Relaxed crystal structures

BeCr2Se4 (Fd-3m), relaxed in r2SCAN:
{"group": "Fd-3m", "origin": 2, "cell": {"a": 10.236}, "sites": [["Be", "8a", 0.125, 0.125, 0.125], ["Cr", "16d", 0.5, 0.5, 0.5], ["Se", "32e", 0.2532, 0.2532, 0.2532]]}

Cr2Se3 (R-3c), relaxed in r2SCAN:
{"group": "R-3c", "cell": {"a": 6.368, "c": 17.119}, "sites": [["Cr", "12c", 0, 0, 0.3458], ["Se", "18e", 0.3079, 0, 0.25]]}

Mn2CrSe3 (P63/mcm), relaxed in r2SCAN:
{"group": "P6_3/mcm", "cell": {"a": 6.56, "c": 6.267}, "sites": [["Mn", "4d", "1/3", "2/3", 0], ["Cr", "2b", 0, 0, 0], ["Se", "6g", 0.3301, 0, 0.25]]}

AgCrSe2 (P63mc), relaxed in r2SCAN:
{"group": "P6_3mc", "cell": {"a": 3.731, "c": 14.066}, "sites": [["Cr", "2b", "1/3", "2/3", 0], ["Ag", "2b", "1/3", "2/3", 0.2266], ["Se", "2a", 0, 0, 0.1012], ["Se", "2b", "1/3", "2/3", 0.4066]]}

AgCrSe2 (P63mc), relaxed in BEEF-vdW:
{"group": "P6_3mc", "cell": {"a": 3.785, "c": 14.312}, "sites": [["Cr", "2b", "1/3", "2/3", 0], ["Ag", "2b", "1/3", "2/3", 0.2278], ["Se", "2a", 0, 0, 0.0994], ["Se", "2b", "1/3", "2/3", 0.4081]]}

LiCrSe2 (P63mc), relaxed in r2SCAN:
{"group": "P6_3mc", "cell": {"a": 3.696, "c": 12.51}, "sites": [["Cr", "2b", "1/3", "2/3", 0], ["Li", "2b", "1/3", "2/3", 0.7498], ["Se", "2a", 0, 0, 0.112], ["Se", "2b", "1/3", "2/3", 0.3876]]}

LiCrSe2 (P63/mmc), relaxed in r2SCAN:
{"group": "P6_3/mmc", "cell": {"a": 3.687, "c": 13.058}, "sites": [["Cr", "2a", 0, 0, 0], ["Li", "2d", "1/3", "2/3", 0.75], ["Se", "4f", "1/3", "2/3", 0.1079]]}

AuCrSe2 (P63/mmc), relaxed in r2SCAN:
{"group": "P6_3/mmc", "cell": {"a": 3.726, "c": 14.961}, "sites": [["Cr", "2a", 0, 0, 0], ["Au", "2c", "1/3", "2/3", 0.25], ["Se", "4f", "1/3", "2/3", 0.0887]]}

CrThSe3 (Pnma), relaxed in r2SCAN:
{"group": "Pnma", "cell": {"a": 7.791, "b": 9.353, "c": 6.545}, "sites": [["Th", "4c", 0.1214, 0.25, 0.948], ["Cr", "4b", 0, 0, 0.5], ["Se", "4c", 0.4587, 0.25, 0.1428], ["Se", "8d", 0.3322, 0.0579, 0.6714]]}

CuCrSe2 (P63mc), relaxed in r2SCAN:
{"group": "P6_3mc", "cell": {"a": 3.728, "c": 12.697}, "sites": [["Cr", "2b", "1/3", "2/3", 0], ["Cu", "2b", "1/3", "2/3", 0.2151], ["Se", "2a", 0, 0, 0.1195], ["Se", "2b", "1/3", "2/3", 0.3979]]}

TlCrSe2 (P63/mmc), relaxed in BEEF-vdW:
{"group": "P6_3/mmc", "cell": {"a": 3.853, "c": 15.358}, "sites": [["Cr", "2a", 0, 0, 0], ["Tl", "2d", "1/3", "2/3", 0.75], ["Se", "4f", "1/3", "2/3", 0.0881]]}

SmCrSe3 (Pnma), relaxed in r2SCAN:
{"group": "Pnma", "cell": {"a": 8.033, "b": 3.923, "c": 13.683}, "sites": [["Sm", "4c", 0.4041, 0.25, 0.8291], ["Cr", "4c", 0.1551, 0.25, 0.0503], ["Se", "4c", 0.3088, 0.25, 0.2101], ["Se", "4c", 0.1577, 0.25, 0.4947], ["Se", "4c", 0.0167, 0.25, 0.8866]]}
